Relaxed structures from a DFT study of a free-standing (112) film of 7 cation layers cut from tetragonal (P42/nmc) ZrO2; indexed on a 3.6 × 3.6 × 5.2 Å cell, bare

They can include metastable forms, forms that only their symmetry keeps from distorting, and reference structures, such as a clean host or a free molecule. Many lattices were held, and may come from another functional. Learned potentials proposed many of the starting structures, and made any amorphous part.

A film (28 O and 14 Zr atoms), relaxed in r2SCAN+rVV10:
42
Lattice="5.0837 0 0 0 7.2749 0 0 0 26.1" pbc="T T F"
O 1.796 2.235 7.013
O 4.181 5.399 7.307
O 1.725 6.014 7.677
Zr 2.648 0.644 7.76
O 4.082 2.298 7.831
Zr 2.799 3.998 7.763
Zr 0.169 5.828 8.983
O 1.358 3.854 9.263
O 3.97 0.183 9.362
O 1.433 0.763 9.392
Zr 5.03 2.269 9.579
O 3.882 4.266 9.601
O 1.081 5.838 10.95
O 3.572 2.174 10.991
Zr 2.482 0.418 11.263
Zr 2.454 4.117 11.255
O 1.11 2.407 11.443
O 3.507 5.967 11.593
Zr 5.048 5.933 12.911
O 1.266 0.27 12.968
O 3.778 3.863 12.958
O 3.799 0.695 13.132
O 1.289 4.377 13.142
Zr 0.018 2.307 13.189
O 1.559 2.274 14.507
O 3.957 5.832 14.657
Zr 2.584 0.548 14.838
Zr 2.613 4.123 14.845
O 1.495 6.066 15.11
O 3.985 2.403 15.15
O 1.183 3.974 16.5
Zr 0.037 5.972 16.522
O 3.634 0.204 16.708
O 1.097 0.782 16.737
O 3.708 4.387 16.838
Zr 4.897 2.413 17.116
Zr 2.417 0.323 18.34
Zr 2.267 4.243 18.337
O 0.983 5.941 18.27
O 3.345 2.227 18.424
O 0.89 2.837 18.791
O 3.269 6.008 19.087

A film (28 O and 14 Zr atoms), relaxed in r2SCAN+rVV10:
42
Lattice="5.0837 0 0 0 7.2749 0 0 0 26.2" pbc="T T F"
O 3.224 5.79 6.977
O 0.767 1.468 7.249
Zr 2.243 0.226 7.745
O 3.229 2.313 7.743
Zr 2.336 4.222 7.764
O 0.943 5.894 7.85
Zr 4.877 1.99 8.927
O 0.777 3.745 9.073
O 3.706 0.125 9.261
O 3.332 4.5 9.481
Zr 5.02 5.747 9.571
O 1.202 0.485 9.663
O 3.928 2.202 10.914
O 1.145 5.463 11.144
Zr 2.684 0.584 11.199
Zr 2.655 4.053 11.447
O 3.766 6.036 11.534
O 1.494 2.398 11.558
O 1.43 0.223 12.85
O 3.955 3.837 13.032
Zr 0.209 2.274 13.105
Zr 0.111 5.912 13.102
O 3.956 0.711 13.171
O 1.428 4.325 13.357
O 1.499 2.149 14.648
O 3.766 5.787 14.67
Zr 2.657 0.493 14.756
Zr 2.688 3.962 15.005
O 1.144 6.364 15.062
O 3.936 2.347 15.287
O 1.206 4.063 16.541
Zr 5.022 6.077 16.636
O 3.334 0.05 16.723
O 3.71 4.423 16.941
O 0.78 0.805 17.134
Zr 4.881 2.56 17.278
Zr 2.34 0.329 18.441
O 0.948 5.931 18.354
O 3.234 2.236 18.463
Zr 2.247 4.324 18.457
O 0.772 3.082 18.956
O 3.23 6.036 19.223

A film (28 O and 14 Zr atoms), relaxed in r2SCAN+rVV10:
42
Lattice="5.0837 0 0 0 7.2749 0 0 0 26.2" pbc="T T F"
O 3.324 5.799 6.975
O 0.862 1.475 7.243
Zr 2.34 0.236 7.741
O 3.325 2.322 7.734
Zr 2.433 4.231 7.757
O 1.041 5.903 7.845
Zr 4.972 2 8.921
O 0.874 3.754 9.065
O 3.801 0.135 9.257
O 3.429 4.508 9.477
Zr 0.031 5.756 9.564
O 1.298 0.496 9.658
O 4.023 2.212 10.909
O 1.237 5.471 11.139
Zr 2.779 0.596 11.195
Zr 2.75 4.065 11.444
O 3.858 6.047 11.53
O 1.589 2.41 11.556
O 1.524 0.232 12.847
O 4.049 3.848 13.03
Zr 0.303 2.285 13.102
Zr 0.203 5.923 13.101
O 4.05 0.722 13.169
O 1.522 4.338 13.356
O 1.591 2.16 14.647
O 3.857 5.798 14.67
Zr 2.751 0.504 14.756
Zr 2.78 3.973 15.005
O 1.234 6.378 15.063
O 4.027 2.358 15.29
O 1.299 4.076 16.543
Zr 0.032 6.09 16.64
O 3.427 0.061 16.724
O 3.803 4.436 16.942
O 0.872 0.819 17.141
Zr 4.974 2.575 17.28
Zr 2.435 0.34 18.444
O 1.043 5.943 18.357
O 3.327 2.249 18.467
Zr 2.342 4.336 18.46
O 0.863 3.099 18.959
O 3.327 6.047 19.225
